Relaxed structures: Pm-3m SrTiO3(100) on P-43m Cu3TaS4(100)

4 cells of SrTiO3(100) on 2 of Cu3TaS4(100), with [001] along [011]; the film is strained by −1.3% and −1.3% in the plane and +1.0% along its normal. The learned potential PET-MAD placed the film on the substrate, for up to three pairs of terminations. DFT then relaxed up to 6 Å on each side of the interface, with the rest of the substrate held and the rest of the film rigid, and the same atoms of each slab alone.

The interface (24 Cu, 60 O, 32 S, 20 Sr, 8 Ta and 20 Ti atoms), relaxed in r2SCAN+rVV10:
164
Lattice="5.4481 5.4481 0 -5.4481 5.4481 0 0 0 53.76" pbc="T T F"
Cu 2.723 2.725 6.52
S 1.382 1.383 7.683
S -1.34 4.108 7.678
S 1.344 6.791 7.674
S -1.38 9.514 7.68
Ta -2.722 2.724 8.861
Cu 0.003 2.796 9.012
Cu 2.644 5.447 9.012
Cu -2.652 5.451 9.01
Cu 0 8.092 9.013
Ta 2.726 2.725 9.052
S 4.034 6.858 10.256
S 1.412 9.481 10.257
S 1.392 4.053 10.372
S -1.396 6.84 10.373
Cu 2.723 2.724 11.742
Cu 2.724 8.171 11.664
S 1.391 1.391 13.091
S -1.391 4.057 13.091
S 4.057 4.057 13.091
S 1.391 6.839 13.091
Ta -2.724 2.724 14.424
Cu 0 2.724 14.424
Ta 2.724 2.724 14.424
Cu -2.724 5.448 14.424
Cu 2.724 5.448 14.424
Cu 0 8.172 14.424
S -1.391 1.391 15.757
S -4.057 4.057 15.757
S 1.391 4.057 15.757
S -1.391 6.839 15.757
Cu -2.724 2.724 17.148
Cu 2.724 2.724 17.148
S 1.391 1.391 18.539
S -1.391 4.057 18.539
S 4.057 4.057 18.539
S 1.391 6.839 18.539
Ta -2.724 2.724 19.872
Cu 0 2.724 19.872
Ta 2.724 2.724 19.872
Cu -2.724 5.448 19.872
Cu 2.724 5.448 19.872
Cu 0 8.172 19.872
S -1.391 1.391 21.205
S -4.057 4.057 21.205
S 1.391 4.057 21.205
S -1.391 6.839 21.205
Cu -2.702 2.746 22.558
Cu 2.697 2.697 22.631
S -1.38 4.068 23.947
S 1.389 6.839 23.885
S 1.386 1.388 24.046
S 4.009 4.012 24.008
Cu 2.629 5.427 25.236
Cu -0.024 8.08 25.234
Ta 2.713 8.164 25.239
Cu -0.021 2.751 25.301
Cu -2.697 5.43 25.299
Ta 2.708 2.71 25.421
S 1.318 4.103 26.61
S -1.347 6.768 26.608
S 3.984 6.788 26.598
S 1.337 9.438 26.594
Cu 2.26 7.715 27.785
O 1.861 7.322 29.524
O 4.637 4.656 29.649
O 1.897 1.901 29.662
O -0.832 4.645 29.651
Sr 1.912 4.636 29.724
Sr -0.826 7.385 29.721
Sr -0.735 1.928 29.772
Sr -3.542 4.726 29.772
Ti -0.811 4.657 31.525
Ti 4.635 4.653 31.533
O 0.421 0.69 31.623
Ti 1.923 1.936 31.557
O -2.054 3.136 31.558
O 0.682 3.42 31.598
O -2.306 5.88 31.625
O 3.128 5.883 31.574
O 0.42 6.154 31.57
Ti 1.913 7.376 31.639
O -2.038 8.599 31.599
O 0.695 8.862 31.569
O 1.908 7.373 33.541
Sr -0.789 1.932 33.602
O 1.909 1.932 33.583
O -0.815 4.64 33.577
Sr 1.912 4.625 33.601
O 4.629 4.642 33.577
Sr -3.546 4.676 33.602
Sr -0.84 7.367 33.599
O 0.546 0.562 35.53
Ti 1.908 1.924 35.53
O -2.178 3.286 35.53
O 0.546 3.286 35.53
O 3.27 3.286 35.53
Ti -0.816 4.648 35.53
Ti 4.632 4.648 35.53
O -2.178 6.01 35.53
O 0.546 6.01 35.53
O 3.27 6.01 35.53
Ti 1.908 7.372 35.53
O 0.546 8.734 35.53
Sr -0.816 1.924 37.501
O 1.908 1.924 37.501
Sr -3.54 4.648 37.501
O -0.816 4.648 37.501
Sr 1.908 4.648 37.501
O 4.632 4.648 37.501
Sr -0.816 7.372 37.501
O 1.908 7.372 37.501
O 0.546 0.562 39.471
Ti 1.908 1.924 39.471
O -2.178 3.286 39.471
O 0.546 3.286 39.471
O 3.27 3.286 39.471
Ti -0.816 4.648 39.471
Ti 4.632 4.648 39.471
O -2.178 6.01 39.471
O 0.546 6.01 39.471
O 3.27 6.01 39.471
Ti 1.908 7.372 39.471
O 0.546 8.734 39.471
Sr -0.816 1.924 41.442
O 1.908 1.924 41.442
Sr -3.54 4.648 41.442
O -0.816 4.648 41.442
Sr 1.908 4.648 41.442
O 4.632 4.648 41.442
Sr -0.816 7.372 41.442
O 1.908 7.372 41.442
Ti 1.9 1.935 43.377
O -2.167 3.273 43.395
O 0.551 3.278 43.394
Ti -0.824 4.659 43.377
Ti 4.624 4.659 43.377
O -4.891 5.997 43.395
O -2.173 6.002 43.394
O 0.557 5.997 43.395
O 3.275 6.002 43.394
Ti 1.9 7.383 43.377
O -2.167 8.721 43.395
O 0.551 8.726 43.394
O 1.916 1.92 45.358
O -0.808 4.644 45.358
O 4.64 4.644 45.358
O 1.916 7.368 45.358
Sr -0.822 1.93 45.452
Sr -3.546 4.655 45.452
Sr 1.902 4.654 45.452
Sr -0.822 7.379 45.452
Ti 1.879 1.927 47.209
Ti -0.845 4.651 47.209
Ti 4.603 4.651 47.209
Ti 1.879 7.375 47.209
O -2.145 3.283 47.311
O 0.577 3.286 47.305
O -4.869 6.007 47.311
O -2.147 6.01 47.305
O 0.579 6.007 47.311
O 3.301 6.01 47.305
O -2.145 8.731 47.311
O 0.577 8.734 47.305

The strained slab of Pm-3m SrTiO3(100) alone (60 O, 20 Sr and 20 Ti atoms), relaxed in r2SCAN+rVV10:
100
Lattice="5.4481 5.4481 0 -5.4481 5.4481 0 0 0 30.72" pbc="T T F"
O 1.891 1.912 6.515
O -0.833 4.633 6.515
O 4.615 4.633 6.515
O 1.892 7.36 6.515
Sr -0.832 1.915 6.688
Sr -3.557 4.637 6.688
Sr 1.891 4.637 6.688
Sr -0.833 7.363 6.688
Ti 1.892 1.914 8.443
Ti -0.833 4.638 8.442
Ti 4.615 4.638 8.443
Ti 1.892 7.362 8.442
O 0.411 0.668 8.482
O -2.076 3.154 8.485
O 0.648 3.392 8.483
O -2.314 5.878 8.483
O 3.134 5.878 8.483
O 0.41 6.116 8.482
O -2.076 8.602 8.485
O 0.648 8.84 8.484
Sr -0.832 1.913 10.499
O 1.891 1.911 10.456
Sr -3.557 4.637 10.499
O -0.833 4.636 10.456
Sr 1.891 4.637 10.499
O 4.615 4.636 10.456
Sr -0.832 7.361 10.499
O 1.891 7.359 10.456
O 0.529 0.55 12.417
Ti 1.891 1.912 12.417
O -2.195 3.274 12.417
O 0.529 3.274 12.417
O 3.253 3.274 12.417
Ti -0.833 4.636 12.417
Ti 4.615 4.636 12.417
O -2.195 5.998 12.417
O 0.529 5.998 12.417
O 3.253 5.998 12.417
Ti 1.891 7.36 12.417
O 0.529 8.722 12.417
Sr -0.833 1.912 14.387
O 1.891 1.912 14.387
Sr -3.557 4.636 14.387
O -0.833 4.636 14.387
Sr 1.891 4.636 14.387
O 4.615 4.636 14.387
Sr -0.833 7.36 14.387
O 1.891 7.36 14.387
O 0.529 0.55 16.358
Ti 1.891 1.912 16.358
O -2.195 3.274 16.358
O 0.529 3.274 16.358
O 3.253 3.274 16.358
Ti -0.833 4.636 16.358
Ti 4.615 4.636 16.358
O -2.195 5.998 16.358
O 0.529 5.998 16.358
O 3.253 5.998 16.358
Ti 1.891 7.36 16.358
O 0.529 8.722 16.358
Sr -0.833 1.912 18.328
O 1.891 1.912 18.328
Sr -3.557 4.636 18.328
O -0.833 4.636 18.328
Sr 1.891 4.636 18.328
O 4.615 4.636 18.328
Sr -0.833 7.36 18.328
O 1.891 7.36 18.328
Ti 1.883 1.923 20.264
O -2.184 3.262 20.282
O 0.534 3.266 20.281
Ti -0.841 4.647 20.264
Ti 4.607 4.647 20.264
O -4.908 5.986 20.282
O -2.19 5.99 20.281
O 0.54 5.986 20.282
O 3.258 5.99 20.281
Ti 1.883 7.371 20.264
O -2.184 8.71 20.282
O 0.534 8.714 20.281
O 1.899 1.908 22.245
O -0.825 4.632 22.245
O 4.623 4.632 22.245
O 1.899 7.356 22.245
Sr -0.839 1.919 22.339
Sr -3.563 4.643 22.339
Sr 1.885 4.643 22.339
Sr -0.839 7.367 22.339
Ti 1.862 1.915 24.095
Ti -0.862 4.639 24.095
Ti 4.586 4.639 24.095
Ti 1.862 7.363 24.095
O -2.162 3.271 24.197
O 0.56 3.274 24.192
O -4.886 5.995 24.197
O -2.164 5.998 24.192
O 0.562 5.995 24.197
O 3.284 5.998 24.192
O -2.162 8.719 24.197
O 0.56 8.722 24.192

The interface (24 Cu, 60 O, 32 S, 20 Sr, 8 Ta and 20 Ti atoms), relaxed in r2SCAN+rVV10:
164
Lattice="5.4481 5.4481 0 -5.4481 5.4481 0 0 0 53.76" pbc="T T F"
Cu 2.723 2.725 6.715
S 1.382 1.383 7.878
S -1.34 4.108 7.873
S 1.344 6.791 7.869
S -1.38 9.514 7.876
Ta -2.722 2.724 9.057
Ta 2.726 2.725 9.248
Cu 0.003 2.796 9.208
Cu 2.644 5.447 9.207
Cu -2.652 5.451 9.206
Cu 0 8.092 9.208
S 4.034 6.858 10.451
S 1.412 9.481 10.452
S 1.392 4.053 10.567
S -1.396 6.84 10.568
Cu 2.723 2.724 11.938
Cu 2.724 8.171 11.86
S 1.391 1.391 13.286
S -1.391 4.057 13.286
S 4.057 4.057 13.286
S 1.391 6.839 13.286
Ta -2.724 2.724 14.619
Cu 0 2.724 14.619
Ta 2.724 2.724 14.619
Cu -2.724 5.448 14.619
Cu 2.724 5.448 14.619
Cu 0 8.172 14.619
S -1.391 1.391 15.952
S -4.057 4.057 15.952
S 1.391 4.057 15.952
S -1.391 6.839 15.952
Cu -2.724 2.724 17.343
Cu 2.724 2.724 17.343
S 1.391 1.391 18.734
S -1.391 4.057 18.734
S 4.057 4.057 18.734
S 1.391 6.839 18.734
Ta -2.724 2.724 20.067
Cu 0 2.724 20.067
Ta 2.724 2.724 20.067
Cu -2.724 5.448 20.067
Cu 2.724 5.448 20.067
Cu 0 8.172 20.067
S -1.391 1.391 21.4
S -4.057 4.057 21.4
S 1.391 4.057 21.4
S -1.391 6.839 21.4
Cu -2.723 8.164 22.803
Cu 2.712 8.17 22.791
S -1.384 4.01 24.144
S 1.368 6.882 24.142
S 4.028 4.048 24.163
S -4.005 6.837 24.181
Cu 2.666 5.454 25.397
Cu 0.002 8.202 25.44
Ta -2.707 2.713 25.532
Cu 0.001 2.684 25.458
Cu -2.618 5.454 25.464
Ta 2.716 2.743 25.564
S 1.283 4.145 26.694
S -4.066 4.164 26.734
S 4.091 6.709 26.695
S -1.306 6.831 26.757
Cu -2.114 3.95 28.016
O -0.544 3.046 29.122
O -2.869 5.384 29.326
O -0.192 0.216 29.432
O 2.285 2.679 29.448
Ti 0.931 4.206 29.382
O 2.507 5.442 29.432
O -0.191 5.651 29.418
Ti 3.691 6.837 29.418
Ti -1.777 6.931 29.425
O -0.426 8.376 29.442
O 2.304 8.151 29.47
Ti 0.917 9.621 29.465
Sr 1.017 1.446 31.309
O 0.957 4.106 31.303
Sr -1.721 4.166 31.285
Sr 3.693 4.163 31.284
O -1.706 6.866 31.335
Sr 0.996 6.893 31.253
O 3.831 6.934 31.315
O 1.036 9.655 31.34
O 2.253 5.652 33.242
O -0.212 2.67 33.326
O 2.507 2.932 33.29
Ti 0.998 4.162 33.294
O -0.473 5.394 33.306
O 4.97 5.393 33.308
O -3.197 5.656 33.31
Ti -1.715 6.888 33.301
Ti 3.736 6.892 33.298
O -0.213 8.121 33.289
O 2.51 8.377 33.292
Ti 1.004 9.613 33.312
Sr 1.015 1.44 35.256
Sr -1.709 4.163 35.256
O 1.015 4.163 35.256
Sr 3.739 4.163 35.256
O -1.709 6.888 35.256
Sr 1.015 6.888 35.256
O 3.739 6.888 35.256
O 1.015 9.612 35.256
O -0.347 2.801 37.226
O 2.377 2.801 37.226
Ti 1.015 4.163 37.226
O -3.071 5.526 37.226
O -0.347 5.526 37.226
O 2.377 5.526 37.226
O 5.101 5.525 37.226
Ti -1.709 6.888 37.226
Ti 3.739 6.888 37.226
O -0.347 8.25 37.226
O 2.377 8.25 37.226
Ti 1.015 9.612 37.226
Sr 1.015 1.44 39.197
Sr -1.709 4.163 39.197
O 1.015 4.163 39.197
Sr 3.739 4.163 39.197
O -1.709 6.888 39.197
Sr 1.015 6.888 39.197
O 3.739 6.888 39.197
O 1.015 9.612 39.197
O -0.347 2.801 41.167
O 2.377 2.801 41.167
Ti 1.015 4.163 41.167
O -3.071 5.526 41.167
O -0.347 5.526 41.167
O 2.377 5.526 41.167
O 5.101 5.525 41.167
Ti -1.709 6.888 41.167
Ti 3.739 6.888 41.167
O -0.347 8.25 41.167
O 2.377 8.25 41.167
Ti 1.015 9.612 41.167
Sr 1.019 1.443 43.082
Sr -1.705 4.167 43.082
O 1.015 4.161 43.118
Sr 3.743 4.167 43.082
O -1.709 6.885 43.118
Sr 1.019 6.891 43.082
O 3.739 6.885 43.118
O 1.015 9.609 43.118
O -0.346 2.799 45.098
O 2.376 2.798 45.097
Ti 1.021 4.168 45.14
O -3.07 5.523 45.098
O -0.348 5.522 45.097
O 2.378 5.523 45.098
O 5.1 5.522 45.097
Ti -1.703 6.892 45.14
Ti 3.745 6.892 45.14
O -0.346 8.247 45.098
O 2.376 8.246 45.097
Ti 1.021 9.616 45.14
Sr 1.022 1.444 46.869
Sr -1.702 4.168 46.869
Sr 3.746 4.168 46.869
Sr 1.022 6.893 46.869
O 1.014 4.159 47.06
O -1.71 6.883 47.06
O 3.738 6.883 47.06
O 1.014 9.607 47.06

The strained slab of Pm-3m SrTiO3(100) alone (60 O, 20 Sr and 20 Ti atoms), relaxed in r2SCAN+rVV10:
100
Lattice="5.4481 5.4481 0 -5.4481 5.4481 0 0 0 30.72" pbc="T T F"
O -0.35 2.811 6.529
O 2.375 2.79 6.529
O -3.052 5.514 6.527
O -0.329 5.535 6.527
O 2.395 5.514 6.528
O 5.119 5.535 6.527
O 2.374 8.239 6.528
O -0.349 8.26 6.528
Ti 1.01 4.165 6.614
Ti -1.718 6.885 6.613
Ti 3.737 6.886 6.614
Ti 1.009 9.607 6.613
Sr 1.016 1.438 8.354
Sr -1.707 4.159 8.355
Sr 3.741 4.159 8.354
Sr 1.016 6.886 8.355
O 1.016 4.166 8.468
O -1.709 6.886 8.468
O 3.739 6.887 8.468
O 1.016 9.613 8.468
O -0.216 2.669 10.438
O -2.939 2.946 10.438
O 2.509 2.945 10.438
O -0.494 5.39 10.439
O 4.953 5.391 10.439
O -3.22 5.671 10.439
O 2.229 5.672 10.44
O -0.217 8.116 10.438
Ti 1.022 4.152 10.454
Ti -1.698 6.879 10.453
Ti 3.746 6.869 10.454
Ti 1.032 9.604 10.454
Sr 1.014 1.439 12.399
Sr -1.71 4.163 12.399
O 1.014 4.163 12.399
Sr 3.738 4.163 12.399
O -1.71 6.887 12.399
Sr 1.014 6.887 12.399
O 3.738 6.887 12.399
O 1.014 9.611 12.399
O -0.348 2.801 14.369
O 2.376 2.801 14.369
Ti 1.014 4.163 14.369
O -3.072 5.525 14.369
O -0.348 5.525 14.369
O 2.376 5.525 14.369
O 5.1 5.525 14.369
Ti -1.71 6.887 14.369
Ti 3.738 6.887 14.369
O -0.348 8.249 14.369
O 2.376 8.249 14.369
Ti 1.014 9.611 14.369
Sr 1.014 1.439 16.34
Sr -1.71 4.163 16.34
O 1.014 4.163 16.34
Sr 3.738 4.163 16.34
O -1.71 6.887 16.34
Sr 1.014 6.887 16.34
O 3.738 6.887 16.34
O 1.014 9.611 16.34
O -0.348 2.801 18.31
O 2.376 2.801 18.31
Ti 1.014 4.163 18.31
O -3.072 5.525 18.31
O -0.348 5.525 18.31
O 2.376 5.525 18.31
O 5.1 5.525 18.31
Ti -1.71 6.887 18.31
Ti 3.738 6.887 18.31
O -0.348 8.249 18.31
O 2.376 8.249 18.31
Ti 1.014 9.611 18.31
Sr 1.018 1.442 20.225
Sr -1.706 4.166 20.225
Sr 3.742 4.166 20.225
Sr 1.018 6.89 20.225
O 1.013 4.16 20.261
O -1.711 6.884 20.261
O 3.738 6.884 20.261
O 1.013 9.608 20.261
O -0.347 2.798 22.241
O 2.375 2.798 22.24
O -3.071 5.522 22.241
O -0.349 5.522 22.24
O 2.377 5.522 22.241
O 5.099 5.522 22.24
O -0.347 8.246 22.241
O 2.375 8.246 22.24
Ti 1.019 4.167 22.283
Ti -1.705 6.891 22.283
Ti 3.744 6.891 22.283
Ti 1.019 9.615 22.283
Sr 1.02 1.444 24.012
Sr -1.704 4.168 24.012
Sr 3.744 4.168 24.012
Sr 1.02 6.892 24.012
O 1.012 4.158 24.203
O -1.712 6.882 24.203
O 3.737 6.882 24.203
O 1.012 9.607 24.203
